Relaxed structures: Pm-3m HoRh(111) on P63/mmc Co(0001)

1 cell of HoRh(111) on 4 of Co(0001), with [1-10] along [11-20]; the film is strained by +3.4% and +3.4% in the plane and −2.9% along its normal. The learned potential PET-MAD placed the film on the substrate, for up to three pairs of terminations. DFT then relaxed up to 6 Å on each side of the interface, with the rest of the substrate held and the rest of the film rigid, and the same atoms of each slab alone.

The interface (24 Co, 6 Ho and 6 Rh atoms), relaxed in r2SCAN+rVV10:
36
Lattice="4.9325 0 0 -2.4663 4.2717 0 0 0 35.84" pbc="T T F"
Co 0 1.424 6.842
Co 2.466 1.424 6.842
Co -1.233 3.56 6.842
Co 1.233 3.56 6.842
Co 1.233 0.712 8.843
Co 3.699 0.712 8.843
Co 0 2.848 8.843
Co 2.466 2.848 8.843
Co 0 1.424 10.845
Co 2.466 1.424 10.845
Co -1.233 3.56 10.845
Co 1.233 3.56 10.845
Co 1.241 0.707 12.793
Co 3.705 0.714 12.83
Co 0.001 2.84 12.83
Co 2.478 2.84 12.83
Co 1.224 3.563 14.798
Co 0.016 1.413 14.888
Co 2.428 1.409 14.892
Co -1.241 3.597 14.892
Co 3.7 0.682 16.764
Co 0.024 2.857 16.764
Co 2.448 2.856 16.769
Co 1.237 0.707 17.432
Rh -1.224 2.125 18.816
Ho 1.238 3.551 19.345
Rh 1.237 0.704 20.355
Ho 3.696 2.131 21.383
Rh 1.228 3.556 22.279
Ho 1.222 0.711 23.195
Rh 3.685 2.136 24.157
Ho 1.221 3.56 25.084
Rh 1.218 0.711 26.127
Ho 3.685 2.135 26.991
Rh 1.215 3.558 27.878
Ho 1.218 0.714 28.869

The strained slab of Pm-3m HoRh(111) alone (6 Ho and 6 Rh atoms), relaxed in r2SCAN+rVV10:
12
Lattice="4.9325 0 0 -2.4663 4.2717 0 0 0 24" pbc="T T F"
Rh 3.699 2.127 7.09
Ho 1.237 3.553 7.551
Rh 1.225 0.712 8.547
Ho -1.23 2.129 9.552
Rh 1.235 3.554 10.425
Ho 1.237 0.706 11.356
Rh -1.228 2.128 12.336
Ho 1.241 3.552 13.262
Rh 1.238 0.703 14.305
Ho -1.228 2.127 15.169
Rh 1.234 3.55 16.056
Ho 1.238 0.707 17.048

The interface (24 Co, 6 Ho and 6 Rh atoms), relaxed in r2SCAN+rVV10:
36
Lattice="4.9325 0 0 -2.4663 4.2717 0 0 0 35.84" pbc="T T F"
Co 0 1.424 6.957
Co 2.466 1.424 6.957
Co -1.233 3.56 6.957
Co 1.233 3.56 6.957
Co 1.233 0.712 8.958
Co 3.699 0.712 8.958
Co 0 2.848 8.958
Co 2.466 2.848 8.958
Co 0 1.424 10.96
Co 2.466 1.424 10.96
Co -1.233 3.56 10.96
Co 1.233 3.56 10.96
Co 1.244 0.706 12.901
Co 3.709 0.71 12.941
Co 0.007 2.841 12.941
Co 2.479 2.841 12.941
Co 1.228 3.562 14.945
Co 0.019 1.413 14.983
Co 2.43 1.411 14.983
Co -1.24 3.596 14.983
Co 3.697 0.746 16.865
Co -0.03 2.832 16.866
Co 2.499 2.829 16.865
Co 1.232 0.712 17.323
Ho 1.253 3.552 19.115
Rh -1.207 2.121 19.279
Ho 1.246 0.714 20.692
Rh 1.236 3.572 21.78
Ho -1.231 2.147 22.556
Rh 1.23 0.728 23.459
Ho 1.217 3.583 24.492
Rh 3.682 2.157 25.449
Ho 1.218 0.734 26.327
Rh 1.216 3.582 27.36
Ho 3.685 2.156 28.379
Rh 1.222 0.727 28.857

The strained slab of Pm-3m HoRh(111) alone (6 Ho and 6 Rh atoms), relaxed in r2SCAN+rVV10:
12
Lattice="4.9325 0 0 -2.4663 4.2717 0 0 0 24" pbc="T T F"
Ho 1.247 3.575 7.122
Rh -1.217 2.149 8.056
Ho 1.252 0.724 8.915
Rh 1.258 3.569 9.794
Ho -1.206 2.144 10.791
Rh 1.258 0.721 11.688
Ho 1.256 3.571 12.679
Rh -1.211 2.145 13.636
Ho 1.257 0.722 14.514
Rh 1.255 3.57 15.547
Ho -1.209 2.143 16.566
Rh 1.261 0.714 17.044
